Relaxed structures from a DFT study of these cases:
- Fe on Ga's site with added H near the interface of amorphous SiO2 on amorphous InGaZnO4 (model 2)
- Fe on Ga's site near the interface of amorphous SiO2 on amorphous InGaZnO4 (model 2)

They can include metastable forms and reference structures, such as a clean host or a free molecule. Learned potentials proposed many of the starting structures, and made any amorphous part.

A periodic cell (FeGa19In20O150Si35Zn20, charge +3, net moment 4 μB), relaxed in r2SCAN:
245
Lattice="11 0 0 0 11 0 0 0 26.7144" pbc="T T T"
In 8.28 5.642 0.023
O 1.279 6.987 0.061
In 10.988 9.07 0.102
Zn 8.924 1.125 0.228
O 6.925 1.359 0.178
O 3.529 9.099 0.171
Zn 10.633 3.413 0.563
O 7.185 3.864 0.568
O 6.707 6.851 0.74
O 6.801 9.411 0.949
Zn 5.834 0.051 0.965
Ga 2.53 10.543 1.116
O 9.679 10.556 1.079
Zn 2.731 7.633 1.28
O 9.851 7.83 1.366
Zn 2.284 2.632 1.633
O 3.965 6.27 1.735
Zn 10.989 6.273 1.686
O 9.475 2.367 1.79
O 1.455 9.18 1.836
O 4.195 0.058 1.852
O 0.902 4.164 1.914
O 1.572 0.9 2.121
O 9.095 5.343 2.051
In 8.515 9.152 2.297
Zn 10.543 0.778 2.456
In 7.904 3.47 2.631
In 5.76 6.661 2.596
O 3.331 3.326 3.044
O 1.377 6.776 3
In 2.858 5.321 3.257
O 6.574 2.072 3.45
O 7.476 7.67 3.469
Ga 4.529 10.246 3.512
O 8.995 10.833 3.556
O 6.816 5.113 3.655
Ga 1.515 8.529 3.65
O 3.454 8.765 3.747
In 0.146 3.643 3.782
Ga 8.63 6.063 3.778
O 6.348 10.2 3.782
Zn 4.739 2.426 3.954
Zn 1.909 0.789 4.145
O 0.202 1.668 4.293
O 9.238 4.088 4.399
O 4.463 6.294 4.439
O 3.809 0.639 4.513
Ga 7.261 0.69 4.475
O 0.837 10.005 4.628
O 9.887 6.906 4.763
O 1.551 4.657 5.128
Zn 6.868 8.665 5.145
Zn 10.104 0.081 5.16
Ga 5.774 5.176 5.311
Ga 3.698 7.749 5.464
O 8.637 1.282 5.634
O 4.59 3.675 5.58
O 1.769 7.809 5.587
O 4.995 9.054 5.991
O 6.164 0.924 6.242
Ga 2.799 3.659 6.157
In 0.228 6.343 6.189
O 6.613 6.74 6.196
O 8.274 9.568 6.157
In 9.092 3.242 6.378
O 7.109 4.237 6.357
In 4.235 0.129 6.549
O 2.505 1.828 6.49
Ga 1.091 9.468 6.489
O 10.999 10.998 6.91
O 3.933 6.706 7.045
Zn 6.154 2.694 7.097
Zn 7.852 0.329 7.324
O 9.534 5.243 7.27
Ga 7.714 5.756 7.343
O 2.656 9.942 7.361
Ga 0.93 1.473 7.458
O 10.878 2.968 7.471
Zn 5.519 7.757 7.52
O 10.869 8.341 7.504
Ga 9.045 8.764 7.588
O 2.673 4.15 7.929
O 7.989 2.252 8.045
O 1.073 6.147 8.242
Ga 2.993 5.954 8.39
O 8.162 7.323 8.402
O 5.204 3.528 8.536
O 4.405 0.741 8.683
Zn 0.04 4.505 8.665
Zn 3.305 2.486 8.752
O 8.429 10.056 8.815
O 5.414 8.769 9.082
O 1.612 1.452 9.194
O 7.003 5.205 9.207
In 3.562 9.738 9.242
Ga 0.675 7.826 9.272
O 2.644 7.722 9.609
Ga 8.442 2.794 9.726
O 4.293 5.71 9.814
Ga 8.716 6.174 9.86
Fe 5.6 4.376 9.981
O 0.53 9.611 10.046
O 9.432 4.406 10.139
Zn 9.798 10.585 10.121
O 9.724 1.568 10.308
O 10.327 7.091 10.275
In 7.085 8.963 10.261
Ga 0.502 2.019 10.526
O 6.771 2.823 10.618
In 5.087 1.239 10.66
O 4.05 3.09 10.656
O 1.011 3.818 10.79
O 6.419 10.799 11.112
Ga 3.757 7.088 11.154
O 7.862 7.139 11.183
O 3.621 10.625 11.202
Ga 2.715 3.979 11.566
O 8.772 9.675 11.605
O 5.795 4.884 11.746
In 1.58 10.149 11.752
Zn 10.536 4.678 11.901
O 5.284 7.945 11.96
O 0.911 1.125 12.073
O 2.959 5.713 12.208
In 9.69 7.913 12.283
O 2.661 8.269 12.28
Zn 6.856 3.463 12.608
In 6.699 6.473 12.791
In 7.539 10.991 12.772
O 10.783 6.271 12.879
In 4.234 9.484 13.072
Zn 1.473 6.997 13.179
O 6.14 1.866 13.33
O 2.664 3.352 13.288
O 0.288 9.106 13.279
O 8.084 4.75 13.422
O 10.342 3.499 13.582
O 9.002 0.78 13.849
O 2.432 10.487 13.847
In 0.942 2.142 13.858
O 8.178 7.605 13.851
O 5.72 10.545 14.083
In 3.481 5.009 14.233
O 5.287 6.179 14.388
Si 9.165 4.155 14.53
Si 1.097 9.843 14.5
Si 5.62 1.093 14.687
O 0.17 0.079 15.027
O 2.196 6.449 15.055
Si 9.53 0.042 15.17
O 4.144 1.533 15.164
O 8.875 9.581 15.302
O 8.285 3.092 15.377
Si 8.152 8.147 15.38
O 4.008 8.241 15.45
O 1.664 2.559 15.661
O 9.798 5.113 15.689
Si 5.282 7.221 15.667
O 1.399 8.85 15.721
O 6.565 8.161 15.756
O 6.613 1.239 15.952
Si 2.521 7.734 16.016
Si 3.169 2.414 16.12
O 3.907 3.967 16.129
O 9.192 0.868 16.496
Si 7.99 1.942 16.468
O 8.868 7.321 16.538
O 5.029 6.249 16.923
Si 9.381 5.885 17.068
Si 4.628 4.762 17.424
O 3.143 1.908 17.628
O 2.635 7.542 17.588
O 5.908 3.937 17.855
O 8.205 5.121 17.87
O 7.96 2.484 17.974
O 10.56 6.162 18.129
O 0.741 0.764 18.397
Si 7.39 3.887 18.516
O 3.597 4.834 18.629
Si 2.013 1.747 18.781
Si 2.604 7.916 19.176
O 1.403 3.165 19.252
O 9.863 9.762 19.257
O 3.009 9.451 19.442
Si 10.854 0.036 19.565
Si 10.866 6.539 19.691
O 1.146 7.517 19.708
O 2.903 1.068 19.95
O 3.66 7.03 19.997
O 7.378 3.884 20.12
Si 3.782 5.437 20.142
O 9.923 1.122 20.352
O 9.712 7.413 20.433
O 0.126 5.137 20.478
Si 2.568 10.593 20.517
Si 1.252 3.977 20.648
Si 9.298 8.973 20.607
O 0.97 10.494 20.62
O 5.242 5.195 20.707
O 2.644 4.726 21.027
O 7.708 9.01 20.982
Si 6.495 4.448 21.364
Si 9.38 0.576 21.79
O 0.971 2.87 21.796
O 9.826 9.967 21.841
O 7.759 0.508 21.9
O 3.2 10.473 21.971
O 7.351 5.506 22.206
Si 7.241 9.979 22.227
O 5.905 3.252 22.279
O 5.652 9.823 22.333
O 10.01 1.515 22.943
Si 4.406 10.578 23.012
Si 0.435 2.253 23.177
O 4.896 1.07 23.382
O 9.601 4.957 23.415
O 8.861 7.383 23.401
Si 8.251 5.873 23.489
Si 5.318 2.599 23.612
O 7.838 9.704 23.729
O 1.345 1.184 24.024
O 3.946 3.313 24.186
O 0.452 3.451 24.262
O 0.909 5.994 24.379
Si 8.867 8.652 24.404
O 3.871 9.882 24.368
Si 10.751 4.867 24.514
O 6.441 2.777 24.787
O 7.483 5.61 24.863
O 3.149 7.34 24.94
O 10.291 9.2 24.896
Si 3.986 8.659 25.396
Si 2.037 6.302 25.493
O 5.563 8.3 25.488
Si 1.146 1.218 25.638
Si 3.44 3.451 25.706
O 8.168 8.142 25.814
O 2.757 4.891 25.957
O 10.183 4.881 26.072
O 10.711 1.748 26.19
O 2.317 2.319 26.253
O 1.48 10.769 26.284
Si 6.313 2.818 26.399
Si 6.741 8.207 26.556
O 4.705 3.075 26.699

A periodic cell (FeGa19In20O150Si35Zn20, charge +2, net moment 3 μB), relaxed in r2SCAN:
245
Lattice="11 0 0 0 11 0 0 0 26.7144" pbc="T T T"
In 8.356 5.726 0.052
In 0.008 9.032 0.107
Zn 9.009 1.19 0.236
O 6.975 1.431 0.169
O 3.524 9.062 0.168
O 7.234 3.918 0.547
Zn 10.727 3.523 0.597
O 6.708 6.878 0.763
Zn 5.863 0.126 0.911
O 6.787 9.453 0.925
Ga 2.552 10.521 1.117
O 9.711 10.586 1.078
Zn 2.664 7.566 1.241
O 9.753 7.878 1.376
Zn 2.344 2.558 1.675
O 3.941 6.229 1.694
O 4.235 0.053 1.813
O 9.556 2.415 1.816
O 1.448 9.189 1.84
O 1.018 4.086 1.998
O 9.069 5.343 2.087
O 1.622 0.857 2.185
In 8.432 9.203 2.319
Zn 10.698 6.553 2.359
Zn 10.576 0.738 2.482
In 7.89 3.431 2.586
In 5.707 6.632 2.591
O 3.466 3.295 2.997
O 1.474 6.842 2.964
In 2.812 5.238 3.175
O 6.612 2.01 3.418
O 7.443 7.621 3.492
Ga 4.592 10.246 3.465
O 6.747 5.053 3.642
O 9.019 10.821 3.555
Ga 1.626 8.594 3.653
O 3.537 8.757 3.73
In 0.056 3.6 3.761
Ga 8.485 5.968 3.84
O 6.409 10.171 3.764
Zn 4.8 2.39 3.981
Zn 1.942 0.841 4.284
O 0.156 1.622 4.252
O 9.152 4.039 4.399
O 4.426 6.239 4.421
O 10.05 6.72 4.45
O 3.888 0.605 4.507
Ga 7.319 0.669 4.484
O 0.903 10.017 4.649
O 1.519 4.636 5.064
Zn 10.102 0.038 5.2
Zn 6.872 8.634 5.157
Ga 5.727 5.133 5.327
Ga 3.72 7.696 5.457
O 4.571 3.626 5.587
O 1.794 7.792 5.573
O 8.652 1.272 5.676
O 5.028 8.998 5.988
Ga 2.758 3.622 6.096
In 0.235 6.329 6.13
O 8.341 9.514 6.093
O 6.204 0.896 6.229
O 6.616 6.692 6.179
O 2.369 1.793 6.266
O 7.09 4.2 6.348
In 9.063 3.222 6.4
In 4.315 0.05 6.526
Ga 1.1 9.461 6.491
O 3.954 6.664 7.045
O 0.004 10.973 6.951
Zn 6.163 2.657 7.122
O 9.544 5.274 7.154
Zn 7.875 0.347 7.345
O 2.686 9.942 7.308
Ga 0.927 1.479 7.434
Ga 7.702 5.715 7.359
O 10.862 2.966 7.459
Zn 5.536 7.72 7.535
O 10.855 8.313 7.454
Ga 9.021 8.751 7.595
O 2.649 4.101 7.862
O 7.98 2.259 8.111
O 1.056 6.122 8.2
Ga 2.95 5.913 8.354
O 8.146 7.316 8.386
O 5.219 3.488 8.544
O 4.474 0.733 8.626
Zn 0.024 4.497 8.647
Zn 3.386 2.522 8.768
O 8.373 10.061 8.787
O 1.723 1.463 9.113
O 5.412 8.797 9.051
O 7.128 5.135 9.155
Ga 0.666 7.817 9.241
In 3.523 9.729 9.204
O 2.589 7.77 9.565
Ga 8.556 2.694 9.791
O 4.108 5.703 9.833
Fe 5.566 4.469 9.925
Ga 8.707 6.134 9.856
O 0.544 9.601 10.013
Zn 9.836 10.545 10.015
O 9.499 4.363 10.144
O 9.923 1.499 10.158
O 10.301 7.1 10.225
In 7.023 8.909 10.334
Ga 0.651 2.005 10.489
In 5.134 1.174 10.62
O 4.101 3.008 10.697
O 1.101 3.808 10.788
O 7.243 2.144 11.022
Ga 3.696 7.085 11.133
O 3.53 10.67 11.094
O 7.88 7.111 11.193
O 6.116 10.537 11.404
O 8.75 9.736 11.517
Ga 2.796 3.966 11.592
O 5.952 4.789 11.66
In 1.567 10.13 11.752
Zn 10.619 4.676 11.896
O 5.299 7.851 11.871
O 0.947 1.128 12.061
O 2.987 5.707 12.255
In 9.673 7.948 12.257
O 2.716 8.301 12.266
In 7.661 0.395 12.441
Zn 6.91 3.385 12.639
O 10.816 6.309 12.812
In 6.703 6.426 12.798
In 4.385 9.589 12.861
Zn 1.486 7.061 13.197
O 2.685 3.35 13.318
O 0.313 9.076 13.292
O 6.131 1.829 13.419
O 8.081 4.729 13.451
O 10.369 3.508 13.58
O 9.044 0.797 13.799
O 8.2 7.568 13.831
O 2.444 10.504 13.794
In 0.969 2.124 13.857
O 5.609 10.486 14.225
In 3.444 5.028 14.279
O 5.282 6.173 14.395
Si 9.181 4.136 14.537
Si 1.139 9.864 14.489
Si 5.6 1.016 14.75
O 0.179 0.088 14.991
Si 9.531 0.034 15.115
O 2.169 6.487 15.072
O 4.141 1.548 15.22
Si 8.178 8.14 15.349
O 8.918 9.561 15.257
O 8.305 3.062 15.374
O 4.031 8.216 15.541
O 1.652 2.57 15.676
O 9.813 5.088 15.703
Si 5.303 7.21 15.684
O 1.445 8.906 15.739
O 6.604 8.125 15.759
O 6.603 1.222 16.012
Si 2.534 7.758 16.043
Si 3.157 2.423 16.142
O 3.884 3.984 16.162
O 9.19 0.835 16.461
Si 7.995 1.917 16.47
O 8.916 7.325 16.511
O 5.083 6.225 16.945
Si 9.381 5.885 17.062
Si 4.643 4.754 17.442
O 2.592 7.53 17.619
O 3.123 1.926 17.657
O 8.177 5.137 17.844
O 5.902 3.893 17.877
O 8.004 2.492 17.972
O 10.537 6.148 18.159
O 0.723 0.776 18.423
Si 7.399 3.885 18.505
O 3.612 4.845 18.651
Si 1.996 1.76 18.802
Si 2.575 7.922 19.197
O 1.389 3.182 19.267
O 9.848 9.77 19.283
O 2.986 9.457 19.466
Si 10.839 0.045 19.587
Si 10.846 6.543 19.713
O 1.114 7.536 19.737
O 2.881 1.077 19.976
O 3.629 7.042 20.027
O 7.392 3.918 20.114
Si 3.784 5.451 20.158
O 9.912 1.127 20.382
O 0.129 5.151 20.512
O 9.684 7.415 20.451
Si 2.55 10.601 20.54
Si 9.283 8.978 20.63
O 0.952 10.502 20.646
Si 1.254 3.988 20.666
O 5.253 5.237 20.716
O 2.655 4.723 21.044
O 7.692 9.03 21.002
Si 6.506 4.476 21.359
Si 9.386 0.579 21.824
O 0.975 2.866 21.801
O 7.765 0.525 21.939
O 9.815 9.965 21.869
O 3.18 10.48 21.996
O 7.35 5.521 22.229
Si 7.23 9.999 22.249
O 5.904 3.273 22.258
O 5.638 9.87 22.339
O 10.033 1.509 22.974
Si 4.394 10.62 23.026
Si 0.455 2.262 23.193
O 4.867 1.122 23.372
O 9.604 4.962 23.407
O 8.872 7.395 23.418
Si 8.26 5.881 23.509
Si 5.314 2.645 23.603
O 7.812 9.703 23.749
O 1.378 1.211 24.045
O 3.96 3.382 24.186
O 0.474 3.476 24.255
O 0.916 6.018 24.302
Si 8.861 8.665 24.419
O 3.899 9.942 24.405
Si 10.766 4.89 24.498
O 6.455 2.809 24.762
O 3.19 7.371 24.829
O 7.517 5.625 24.896
O 10.269 9.241 24.918
Si 2.037 6.383 25.407
Si 3.994 8.672 25.384
O 5.571 8.307 25.478
Si 1.195 1.265 25.663
Si 3.458 3.534 25.709
O 8.166 8.142 25.827
O 2.741 4.966 25.926
O 10.212 4.91 26.052
O 10.775 1.824 26.22
O 2.371 2.367 26.264
O 1.512 10.812 26.301
Si 6.35 2.889 26.374
O 1.285 7.152 26.625
Si 6.733 8.221 26.561
O 4.747 3.173 26.68

A periodic cell (FeGa19In20O150Si35Zn20, charge +1), relaxed in r2SCAN:
245
Lattice="11 0 0 0 11 0 0 0 26.7144" pbc="T T T"
In 8.403 5.776 0.081
In 0.003 9.03 0.062
Zn 9.034 1.161 0.236
O 6.995 1.446 0.168
O 3.537 9.051 0.158
O 7.261 3.944 0.54
Zn 10.743 3.515 0.615
O 6.715 6.897 0.746
Zn 5.889 0.154 0.95
O 6.799 9.472 0.91
O 9.75 10.545 0.995
Ga 2.556 10.513 1.106
Zn 2.675 7.56 1.237
O 9.749 7.809 1.303
Zn 2.375 2.548 1.716
O 3.959 6.233 1.7
O 4.237 0.052 1.802
O 9.564 2.412 1.814
O 1.456 9.17 1.822
O 1.035 4.075 2.026
O 9.084 5.33 2.104
O 1.63 0.848 2.161
In 8.5 9.226 2.254
Zn 10.578 0.72 2.441
Zn 10.718 6.553 2.351
In 7.905 3.444 2.583
In 5.726 6.657 2.59
O 3.518 3.307 3.009
O 1.486 6.827 2.973
In 2.833 5.233 3.186
O 6.619 2.016 3.385
O 7.472 7.648 3.454
Ga 4.572 10.266 3.47
O 8.957 10.809 3.545
Ga 1.643 8.587 3.639
O 6.76 5.071 3.656
O 3.551 8.749 3.711
In 0.057 3.59 3.788
Ga 8.497 5.995 3.834
O 6.371 10.199 3.778
Zn 4.831 2.39 4.03
Zn 1.927 0.814 4.23
O 0.181 1.629 4.285
Ga 7.394 0.666 4.402
O 9.153 4.063 4.421
O 4.437 6.244 4.423
O 3.856 0.628 4.497
O 10.063 6.74 4.453
O 0.941 10.005 4.632
O 1.545 4.622 5.107
Zn 6.885 8.69 5.109
Zn 10.098 0.087 5.155
Ga 5.732 5.148 5.332
Ga 3.734 7.712 5.45
O 4.593 3.628 5.637
O 1.814 7.777 5.575
O 8.621 1.324 5.667
O 5.017 9.029 5.976
Ga 2.778 3.603 6.146
In 0.269 6.312 6.114
O 6.656 6.759 6.113
O 8.298 9.563 6.123
O 6.146 0.983 6.282
O 2.397 1.784 6.353
In 9.032 3.231 6.416
O 7.047 4.251 6.436
In 4.275 0.106 6.526
Ga 1.109 9.464 6.473
O 10.978 10.939 6.937
O 4.007 6.661 7.035
O 9.565 5.289 7.144
Zn 7.821 0.366 7.29
Zn 6.124 2.712 7.259
Ga 7.77 5.83 7.27
O 2.692 9.909 7.313
Ga 0.874 1.454 7.418
O 10.876 2.991 7.441
Zn 5.572 7.777 7.483
O 10.888 8.301 7.459
Ga 9.077 8.839 7.58
O 2.854 4.093 7.921
O 7.994 2.274 8.133
O 1.086 6.073 8.185
Ga 2.987 5.939 8.346
O 8.238 7.374 8.353
O 4.432 0.717 8.632
Zn 0.005 4.486 8.679
O 8.379 10.105 8.797
Zn 3.274 2.439 8.857
O 5.428 8.771 9.048
O 1.618 1.375 9.109
O 5.49 3.18 9.097
O 7.106 5.321 9.066
Ga 0.682 7.793 9.23
In 3.556 9.735 9.196
O 2.612 7.697 9.563
Ga 8.563 2.669 9.812
Fe 5.675 4.723 9.825
O 4.235 5.742 9.806
Ga 8.744 6.191 9.818
O 0.518 9.548 10.041
Zn 9.843 10.555 10.028
O 9.426 4.384 10.135
O 9.926 1.493 10.172
O 10.358 7.046 10.253
In 7.045 8.97 10.296
In 5.233 1.338 10.532
Ga 0.653 1.983 10.521
O 3.636 2.63 10.81
O 1.001 3.814 10.791
O 7.33 2.108 11.105
O 3.496 10.591 11.083
Ga 3.688 7.088 11.156
O 7.88 7.133 11.162
O 6.085 10.599 11.338
O 8.737 9.739 11.535
Ga 2.697 3.904 11.637
O 5.948 4.733 11.586
In 1.56 10.125 11.751
Zn 10.559 4.685 11.896
O 5.291 7.857 11.876
O 0.887 1.105 12.105
O 2.992 5.664 12.207
In 9.66 7.951 12.258
O 2.695 8.264 12.296
In 7.611 0.369 12.477
Zn 6.934 3.381 12.61
In 6.684 6.419 12.748
In 4.379 9.625 12.804
O 10.768 6.297 12.854
Zn 1.441 7.062 13.194
O 0.297 9.062 13.304
O 6.114 1.875 13.448
O 2.542 3.413 13.403
O 8.033 4.745 13.478
O 10.303 3.495 13.584
O 9 0.776 13.831
O 8.167 7.567 13.819
O 2.432 10.491 13.802
In 0.895 2.113 13.895
O 5.624 10.506 14.178
In 3.417 5.057 14.268
O 5.263 6.176 14.365
Si 9.136 4.132 14.549
Si 1.125 9.86 14.492
Si 5.583 1.028 14.742
O 0.151 0.072 15.001
Si 9.505 0.013 15.134
O 2.139 6.496 15.077
O 4.114 1.533 15.215
Si 8.151 8.122 15.341
O 8.907 9.536 15.282
O 8.268 3.058 15.396
O 4.013 8.215 15.539
O 1.606 2.491 15.727
O 9.795 5.069 15.715
Si 5.281 7.207 15.661
O 6.577 8.126 15.752
O 1.428 8.914 15.756
O 6.573 1.203 16.024
Si 2.517 7.764 16.042
Si 3.13 2.408 16.137
O 3.849 3.978 16.149
O 9.162 0.82 16.478
Si 7.964 1.899 16.478
O 8.87 7.296 16.508
O 5.064 6.21 16.914
Si 9.364 5.871 17.068
Si 4.623 4.742 17.423
O 2.586 7.527 17.619
O 3.147 1.939 17.665
O 5.89 3.891 17.858
O 8.179 5.115 17.869
O 7.974 2.468 17.984
O 10.53 6.157 18.15
O 0.738 0.776 18.414
Si 7.378 3.867 18.509
O 3.611 4.846 18.647
Si 2.007 1.764 18.796
Si 2.576 7.922 19.194
O 1.391 3.182 19.262
O 9.86 9.773 19.266
O 2.989 9.457 19.459
Si 10.85 0.047 19.577
Si 10.844 6.543 19.705
O 1.117 7.53 19.738
O 2.888 1.08 19.973
O 3.635 7.043 20.02
O 7.365 3.897 20.116
Si 3.784 5.452 20.154
O 9.925 1.133 20.368
O 9.682 7.421 20.436
O 0.121 5.147 20.498
Si 2.558 10.603 20.535
Si 9.286 8.985 20.614
O 0.961 10.502 20.638
Si 1.25 3.988 20.662
O 5.247 5.235 20.726
O 2.647 4.733 21.036
O 7.695 9.046 20.979
Si 6.491 4.455 21.369
Si 9.395 0.585 21.811
O 0.977 2.866 21.794
O 9.822 9.972 21.847
O 7.773 0.536 21.913
O 3.196 10.483 21.985
O 5.881 3.247 22.25
Si 7.241 10.01 22.236
O 7.343 5.478 22.251
O 5.65 9.874 22.331
O 10.044 1.508 22.963
Si 4.403 10.613 23.027
Si 0.464 2.263 23.193
O 4.878 1.109 23.393
O 9.619 4.98 23.411
O 8.822 7.399 23.375
Si 8.26 5.876 23.52
Si 5.319 2.635 23.616
O 7.842 9.726 23.726
O 1.394 1.219 24.04
O 3.967 3.375 24.191
O 0.478 3.479 24.245
O 0.939 6.01 24.294
Si 8.876 8.662 24.389
O 3.891 9.922 24.387
Si 10.779 4.894 24.506
O 6.471 2.818 24.758
O 3.215 7.355 24.817
O 10.313 9.17 24.845
O 7.55 5.63 24.923
Si 2.057 6.377 25.404
Si 4.005 8.662 25.378
O 5.587 8.319 25.456
Si 1.219 1.269 25.664
Si 3.477 3.53 25.721
O 8.171 8.171 25.802
O 2.759 4.962 25.927
O 10.237 4.91 26.06
O 10.802 1.833 26.216
O 2.397 2.364 26.266
O 1.543 10.808 26.273
Si 6.38 2.906 26.377
Si 6.743 8.242 26.548
O 1.306 7.147 26.614
O 4.774 3.184 26.68

A periodic cell (FeGa19In20O150Si35Zn20, charge -1, net moment 4 μB), relaxed in r2SCAN:
245
Lattice="11 0 0 0 11 0 0 0 26.7144" pbc="T T T"
O 6.984 1.447 0.136
In 8.411 5.805 0.114
O 3.508 9.042 0.143
In 10.99 9.018 0.063
Zn 9.021 1.137 0.23
O 7.244 3.957 0.525
Zn 10.713 3.501 0.621
O 6.704 6.926 0.738
O 6.799 9.504 0.906
O 9.744 10.523 0.987
Zn 5.923 0.212 1.068
Ga 2.537 10.512 1.106
Zn 2.651 7.552 1.247
O 9.712 7.769 1.26
Zn 2.337 2.539 1.744
O 3.952 6.233 1.683
O 4.22 0.034 1.796
O 9.516 2.385 1.767
O 1.427 9.165 1.806
O 1.007 4.054 2.012
O 1.611 0.836 2.149
O 9.069 5.308 2.1
In 8.486 9.207 2.268
Zn 10.687 6.547 2.371
Zn 10.548 0.72 2.451
In 7.882 3.421 2.581
In 5.71 6.659 2.593
O 3.557 3.328 2.928
O 1.478 6.825 2.929
In 2.836 5.235 3.19
O 6.585 1.956 3.313
O 7.464 7.627 3.456
Ga 4.545 10.243 3.467
O 8.926 10.804 3.533
O 6.732 5.052 3.636
Ga 1.611 8.578 3.641
O 3.516 8.738 3.7
O 6.349 10.169 3.745
In 0.058 3.616 3.816
Ga 8.476 5.962 3.848
Zn 4.808 2.378 4.002
O 0.146 1.632 4.238
Zn 1.899 0.818 4.271
Ga 7.342 0.649 4.426
O 9.123 4.057 4.399
O 4.425 6.248 4.422
O 10.055 6.73 4.417
O 3.842 0.617 4.481
O 0.894 10.007 4.613
Zn 10.07 0.089 5.15
O 1.555 4.636 5.069
Zn 6.87 8.665 5.116
Ga 5.721 5.132 5.329
Ga 3.702 7.703 5.461
O 1.778 7.774 5.537
O 8.615 1.339 5.637
O 4.568 3.619 5.586
O 5.015 9.002 5.96
Ga 2.765 3.603 6.126
In 0.239 6.327 6.118
O 6.637 6.722 6.131
O 8.293 9.562 6.096
O 6.164 0.942 6.206
O 2.351 1.785 6.28
In 9.024 3.238 6.411
O 7.033 4.217 6.406
In 4.281 0.065 6.504
Ga 1.068 9.474 6.462
O 10.967 10.969 6.933
O 3.958 6.669 7.043
O 9.541 5.303 7.128
Zn 6.13 2.669 7.225
Zn 7.846 0.383 7.282
Ga 7.723 5.783 7.333
O 2.67 9.875 7.254
Ga 0.88 1.478 7.417
O 10.878 3.013 7.414
O 10.851 8.313 7.443
Zn 5.553 7.74 7.497
Ga 9.031 8.83 7.576
O 2.794 4.1 7.886
O 8.034 2.263 8.125
O 1.055 6.096 8.195
Ga 2.951 5.933 8.366
O 8.18 7.399 8.369
O 4.397 0.601 8.576
Zn 10.971 4.512 8.651
O 8.359 10.125 8.781
Zn 3.332 2.493 8.853
O 5.399 3.025 8.957
O 1.649 1.438 9.098
O 7.185 5.227 9.083
O 5.4 8.729 9.063
Ga 0.649 7.819 9.226
In 3.518 9.708 9.168
O 2.556 7.764 9.562
Ga 8.579 2.712 9.804
O 4.106 5.731 9.838
Ga 8.705 6.174 9.823
Fe 5.628 4.598 9.95
O 0.497 9.583 10.029
Zn 9.832 10.577 9.996
O 9.932 1.512 10.193
O 9.489 4.386 10.156
O 10.319 7.075 10.248
In 7.032 8.947 10.29
In 5.255 1.315 10.414
Ga 0.668 2.006 10.521
O 3.717 2.683 10.828
O 1.039 3.814 10.861
O 7.335 2.182 11.104
Ga 3.675 7.098 11.126
O 3.497 10.617 11.058
O 7.876 7.123 11.194
O 6.105 10.621 11.329
O 8.741 9.747 11.518
Ga 2.746 3.936 11.652
In 1.568 10.127 11.734
O 5.862 4.749 11.824
Zn 10.578 4.691 11.914
O 5.287 7.862 11.872
O 0.906 1.11 12.099
In 9.66 7.957 12.246
O 2.955 5.71 12.251
O 2.7 8.291 12.29
In 7.677 0.43 12.401
Zn 6.907 3.397 12.698
In 4.414 9.662 12.742
In 6.682 6.432 12.786
O 10.769 6.31 12.872
Zn 1.462 7.056 13.169
O 0.301 9.079 13.312
O 2.639 3.418 13.429
O 6.215 1.815 13.499
O 8.088 4.74 13.549
O 10.354 3.466 13.623
O 8.16 7.603 13.848
O 2.44 10.523 13.805
O 8.982 0.725 13.874
In 0.984 2.115 13.881
In 3.494 5.1 14.248
O 5.578 10.46 14.231
O 5.294 6.249 14.446
Si 1.143 9.873 14.486
Si 9.186 4.099 14.583
Si 5.628 0.98 14.766
O 0.178 0.083 15.021
O 2.188 6.514 15.086
O 4.181 1.56 15.239
Si 9.538 10.993 15.163
Si 8.175 8.121 15.376
O 8.989 9.502 15.377
O 8.306 3.039 15.452
O 1.656 2.494 15.736
Si 5.311 7.263 15.741
O 4.036 8.257 15.661
O 9.87 5.014 15.765
O 6.616 8.172 15.844
O 1.446 8.931 15.761
O 6.61 1.145 16.067
Si 3.184 2.438 16.132
Si 2.525 7.777 16.059
O 3.896 4.01 16.161
O 9.204 0.8 16.518
Si 7.993 1.863 16.506
O 8.873 7.234 16.517
O 5.112 6.245 16.993
Si 9.411 5.835 17.085
Si 4.663 4.762 17.436
O 2.531 7.51 17.642
O 3.188 1.973 17.671
O 5.927 3.904 17.874
O 8.256 5.069 17.924
O 7.975 2.425 18.022
O 10.573 6.172 18.166
O 0.764 0.791 18.398
Si 7.409 3.84 18.53
O 3.64 4.837 18.66
Si 2.033 1.784 18.776
Si 2.573 7.921 19.203
O 9.882 9.778 19.247
O 1.404 3.193 19.257
O 2.993 9.459 19.456
Si 10.865 0.061 19.55
Si 10.859 6.55 19.722
O 1.13 7.539 19.801
O 2.903 1.09 19.959
O 3.647 7.048 20.02
O 7.373 3.878 20.14
Si 3.8 5.456 20.156
O 9.93 1.144 20.334
O 9.685 7.43 20.433
O 0.128 5.149 20.513
Si 2.566 10.616 20.521
Si 9.295 8.997 20.594
O 0.968 10.524 20.623
Si 1.263 3.991 20.661
O 5.261 5.248 20.737
O 7.702 9.063 20.95
O 2.657 4.74 21.037
Si 6.492 4.447 21.38
Si 9.395 0.602 21.777
O 0.992 2.858 21.78
O 9.827 9.991 21.82
O 7.772 0.551 21.867
O 3.204 10.495 21.97
O 5.858 3.236 22.238
Si 7.245 10.026 22.21
O 7.334 5.464 22.274
O 5.655 9.881 22.309
O 10.034 1.527 22.928
Si 4.406 10.61 23.022
Si 0.462 2.265 23.181
O 4.887 1.1 23.396
O 9.623 5.006 23.403
O 8.79 7.42 23.356
Si 8.258 5.889 23.533
Si 5.31 2.634 23.617
O 7.857 9.759 23.694
O 1.379 1.212 24.02
O 3.952 3.366 24.176
O 0.471 3.486 24.219
O 0.945 6.007 24.276
Si 8.866 8.679 24.379
O 3.877 9.906 24.362
Si 10.778 4.9 24.505
O 6.47 2.839 24.74
O 3.223 7.345 24.798
O 10.314 9.161 24.826
O 7.567 5.652 24.941
Si 2.06 6.375 25.392
O 5.58 8.341 25.449
Si 3.995 8.659 25.376
Si 1.207 1.262 25.653
Si 3.463 3.519 25.713
O 8.148 8.217 25.781
O 2.757 4.958 25.906
O 10.234 4.906 26.05
O 10.784 1.825 26.179
O 2.382 2.358 26.235
O 1.539 10.802 26.253
Si 6.378 2.913 26.367
O 1.303 7.149 26.587
Si 6.732 8.276 26.552
O 4.768 3.176 26.653
